Relaxed surfaces of Ni6ZnGa3 (P21/m)

Miller indices refer to the conventional cell with roughly a = 6.9 Å, b = 4.2 Å, c = 9.0 Å, beta = 112.3°. A slab's termination, or an adsorbate's site, needn't be the most stable one. Unless it was free, the lattice is the bulk crystal's, which may come from another functional.

A (10-2) slab (12 Ga, 24 Ni and 4 Zn atoms), relaxed in r2SCAN:
40
Lattice="4.1235 0 0 0 13.1435 0 0 0 20.9196" pbc="T T F"
Ga 1.031 13.117 6.993
Ga 1.031 2.752 7.07
Ga 1.031 7.788 7.069
Zn 1.031 10.473 7.054
Ni 1.031 5.268 7.332
Ni 3.093 1.291 7.462
Ni 3.093 3.941 7.501
Ni 3.093 6.575 7.526
Ni 3.093 9.162 7.513
Ni 3.093 11.866 7.522
Ni 1.031 11.819 9.126
Ni 1.031 1.248 9.168
Ni 1.031 9.218 9.206
Ni 1.031 3.887 9.324
Ni 1.031 6.608 9.328
Ga 3.093 2.575 9.499
Zn 3.093 5.251 9.52
Ga 3.093 7.976 9.562
Ni 3.093 10.515 9.589
Ga 3.093 13.009 9.676
Ga 1.031 10.601 11.243
Ni 1.031 13.096 11.33
Ga 1.031 2.491 11.358
Zn 1.031 5.216 11.399
Ga 1.031 7.892 11.42
Ni 3.093 3.859 11.592
Ni 3.093 6.58 11.595
Ni 3.093 1.249 11.713
Ni 3.093 9.219 11.752
Ni 3.093 11.792 11.794
Ni 1.031 1.305 13.406
Ni 1.031 3.892 13.393
Ni 1.031 6.526 13.419
Ni 1.031 11.744 13.397
Ni 1.031 9.176 13.458
Ni 3.093 5.199 13.587
Ga 3.093 7.715 13.849
Ga 3.093 2.679 13.85
Ga 3.093 10.494 13.927
Zn 3.093 13.137 13.865

A (10-2) slab with H2O added as an adsorbate (24 Ga, 2 H, 48 Ni, 1 O and 8 Zn atoms), relaxed in r2SCAN with the first 40 atoms held:
83
Lattice="8.2469 0 0 0 13.1435 0 0 0 20.9196" pbc="T T F"
Ga 1.031 13.117 5.743
Ga 5.154 13.117 5.743
Ga 1.031 2.752 5.82
Ga 5.154 2.752 5.82
Ga 1.031 7.788 5.819
Ga 5.154 7.788 5.819
Zn 1.031 10.473 5.804
Zn 5.154 10.473 5.804
Ni 1.031 5.268 6.082
Ni 5.154 5.268 6.082
Ni 3.093 1.291 6.212
Ni 7.216 1.291 6.212
Ni 3.093 3.941 6.251
Ni 7.216 3.941 6.251
Ni 3.093 6.575 6.276
Ni 7.216 6.575 6.276
Ni 3.093 9.162 6.263
Ni 7.216 9.162 6.263
Ni 3.093 11.866 6.272
Ni 7.216 11.866 6.272
Ni 1.031 1.248 7.918
Ni 5.154 1.248 7.918
Ni 1.031 11.819 7.876
Ni 5.154 11.819 7.876
Ni 1.031 9.218 7.956
Ni 5.154 9.218 7.956
Ni 1.031 3.887 8.074
Ni 5.154 3.887 8.074
Ni 1.031 6.608 8.078
Ni 5.154 6.608 8.078
Ga 3.093 2.575 8.249
Ga 7.216 2.575 8.249
Zn 3.093 5.251 8.27
Zn 7.216 5.251 8.27
Ga 3.093 7.976 8.312
Ga 7.216 7.976 8.312
Ni 3.093 10.515 8.339
Ni 7.216 10.515 8.339
Ga 3.093 13.009 8.426
Ga 7.216 13.009 8.426
Ga 1.03 10.6 9.994
Ga 5.155 10.6 9.994
Ga 1.035 2.491 10.105
Ga 5.15 2.491 10.105
Zn 1.026 5.217 10.149
Zn 5.159 5.217 10.149
Ni 1.029 13.094 10.078
Ni 5.156 13.094 10.078
Ga 1.038 7.891 10.168
Ga 5.147 7.891 10.168
Ni 7.216 3.858 10.335
Ni 7.216 6.585 10.34
Ni 3.093 1.25 10.445
Ni 3.093 3.884 10.382
Ni 3.093 6.548 10.39
Ni 7.216 1.25 10.46
Ni 3.093 9.222 10.485
Ni 7.216 9.218 10.5
Ni 3.093 11.794 10.539
Ni 7.216 11.792 10.544
Ni 1.021 3.88 12.132
Ni 5.165 3.88 12.132
Ni 1.03 11.75 12.147
Ni 5.156 11.75 12.147
Ni 1.028 1.296 12.151
Ni 5.157 1.296 12.151
Ni 1.025 6.537 12.168
Ni 5.16 6.537 12.168
Ni 1.026 9.181 12.206
Ni 5.159 9.181 12.206
Ni 7.216 5.199 12.332
Ni 3.093 5.181 12.48
Ga 3.093 2.648 12.574
Ga 7.216 2.678 12.601
Ga 7.216 7.715 12.605
Ga 3.093 7.755 12.555
Zn 3.093 13.136 12.611
Zn 7.216 13.138 12.618
Ga 3.093 10.5 12.67
Ga 7.216 10.495 12.676
O 3.093 5.157 14.639
H 2.322 5.693 14.87
H 3.863 5.693 14.87

A (10-2) slab with NH3 added as an adsorbate (24 Ga, 3 H, 1 N, 48 Ni and 8 Zn atoms), relaxed in r2SCAN with the first 40 atoms held:
84
Lattice="8.2469 0 0 0 13.1435 0 0 0 20.9196" pbc="T T F"
Ga 1.031 13.117 5.743
Ga 5.154 13.117 5.743
Ga 1.031 2.752 5.82
Ga 5.154 2.752 5.82
Ga 1.031 7.788 5.819
Ga 5.154 7.788 5.819
Zn 1.031 10.473 5.804
Zn 5.154 10.473 5.804
Ni 1.031 5.268 6.082
Ni 5.154 5.268 6.082
Ni 3.093 1.291 6.212
Ni 7.216 1.291 6.212
Ni 3.093 3.941 6.251
Ni 7.216 3.941 6.251
Ni 3.093 6.575 6.276
Ni 7.216 6.575 6.276
Ni 3.093 9.162 6.263
Ni 7.216 9.162 6.263
Ni 3.093 11.866 6.272
Ni 7.216 11.866 6.272
Ni 1.031 1.248 7.918
Ni 5.154 1.248 7.918
Ni 1.031 11.819 7.876
Ni 5.154 11.819 7.876
Ni 1.031 9.218 7.956
Ni 5.154 9.218 7.956
Ni 1.031 3.887 8.074
Ni 5.154 3.887 8.074
Ni 1.031 6.608 8.078
Ni 5.154 6.608 8.078
Ga 3.093 2.575 8.249
Ga 7.216 2.575 8.249
Zn 3.093 5.251 8.27
Zn 7.216 5.251 8.27
Ga 3.093 7.976 8.312
Ga 7.216 7.976 8.312
Ni 3.093 10.515 8.339
Ni 7.216 10.515 8.339
Ga 3.093 13.009 8.426
Ga 7.216 13.009 8.426
Ga 1.031 10.599 9.994
Ga 5.157 10.599 9.994
Ga 1.037 2.491 10.106
Ga 5.151 2.491 10.106
Zn 1.026 5.216 10.146
Zn 5.161 5.216 10.146
Ni 1.03 13.092 10.076
Ni 5.158 13.092 10.076
Ga 1.042 7.888 10.168
Ga 5.146 7.888 10.168
Ni 7.217 3.858 10.335
Ni 7.217 6.584 10.34
Ni 3.094 1.249 10.439
Ni 3.094 3.893 10.395
Ni 3.094 6.536 10.405
Ni 7.217 1.25 10.46
Ni 3.094 9.221 10.482
Ni 7.218 9.217 10.498
Ni 3.094 11.792 10.538
Ni 7.218 11.79 10.544
Ni 1.022 3.879 12.132
Ni 5.164 3.88 12.132
Ni 1.031 11.749 12.147
Ni 5.157 11.749 12.147
Ni 1.028 1.291 12.151
Ni 5.161 1.291 12.15
Ni 1.026 6.536 12.164
Ni 5.16 6.534 12.164
Ni 1.028 9.18 12.204
Ni 5.161 9.181 12.203
Ni 7.217 5.2 12.332
Ga 3.095 2.633 12.543
Ga 3.095 7.763 12.546
Ga 7.217 2.679 12.598
Ni 3.089 5.181 12.573
Ga 7.216 7.713 12.604
Zn 3.094 13.132 12.61
Zn 7.218 13.136 12.617
Ga 3.094 10.499 12.67
Ga 7.218 10.494 12.675
N 3.072 5.208 14.593
H 3.954 5.582 14.93
H 2.326 5.812 14.921
H 2.938 4.295 15.013

A (10-2) slab with NH3 added as an adsorbate (24 Ga, 3 H, 1 N, 48 Ni and 8 Zn atoms), relaxed in r2SCAN with the first 40 atoms held:
84
Lattice="8.2469 0 0 0 13.1435 0 0 0 20.9196" pbc="T T F"
Ga 1.031 13.117 5.743
Ga 5.154 13.117 5.743
Ga 1.031 2.752 5.82
Ga 5.154 2.752 5.82
Ga 1.031 7.788 5.819
Ga 5.154 7.788 5.819
Zn 1.031 10.473 5.804
Zn 5.154 10.473 5.804
Ni 1.031 5.268 6.082
Ni 5.154 5.268 6.082
Ni 3.093 1.291 6.212
Ni 7.216 1.291 6.212
Ni 3.093 3.941 6.251
Ni 7.216 3.941 6.251
Ni 3.093 6.575 6.276
Ni 7.216 6.575 6.276
Ni 3.093 9.162 6.263
Ni 7.216 9.162 6.263
Ni 3.093 11.866 6.272
Ni 7.216 11.866 6.272
Ni 1.031 1.248 7.918
Ni 5.154 1.248 7.918
Ni 1.031 11.819 7.876
Ni 5.154 11.819 7.876
Ni 1.031 9.218 7.956
Ni 5.154 9.218 7.956
Ni 1.031 3.887 8.074
Ni 5.154 3.887 8.074
Ni 1.031 6.608 8.078
Ni 5.154 6.608 8.078
Ga 3.093 2.575 8.249
Ga 7.216 2.575 8.249
Zn 3.093 5.251 8.27
Zn 7.216 5.251 8.27
Ga 3.093 7.976 8.312
Ga 7.216 7.976 8.312
Ni 3.093 10.515 8.339
Ni 7.216 10.515 8.339
Ga 3.093 13.009 8.426
Ga 7.216 13.009 8.426
Ga 1.02 10.601 9.988
Ga 5.17 10.601 9.987
Ga 1.019 2.485 10.102
Ga 5.169 2.485 10.101
Zn 1.034 5.214 10.147
Zn 5.154 5.213 10.148
Ni 1.033 13.093 10.075
Ni 5.156 13.093 10.076
Ga 1.036 7.89 10.172
Ga 5.153 7.89 10.173
Ni 3.095 3.853 10.339
Ni 7.218 3.86 10.324
Ni 3.095 6.578 10.343
Ni 7.218 6.577 10.337
Ni 3.095 1.252 10.445
Ni 3.095 9.223 10.501
Ni 7.219 9.21 10.488
Ni 3.095 11.787 10.534
Ni 7.218 1.212 10.555
Ni 7.218 11.821 10.608
Ni 1.043 1.303 12.146
Ni 5.149 1.305 12.146
Ni 1.045 3.894 12.14
Ni 5.151 3.893 12.141
Ni 1.043 11.735 12.138
Ni 5.148 11.734 12.138
Ni 1.037 6.517 12.169
Ni 5.159 6.517 12.17
Ni 1.042 9.167 12.208
Ni 5.152 9.168 12.209
Ni 3.098 5.197 12.336
Ni 7.221 5.201 12.329
Ga 3.097 2.671 12.597
Ga 7.222 2.708 12.561
Ga 3.098 7.708 12.597
Ga 7.221 7.706 12.593
Ga 7.221 10.45 12.641
Zn 3.097 13.136 12.603
Ga 3.096 10.491 12.675
Zn 7.216 13.127 12.79
N 7.213 0.021 14.929
H 8.165 0.077 15.275
H 6.7 0.828 15.27
H 6.78 12.331 15.313
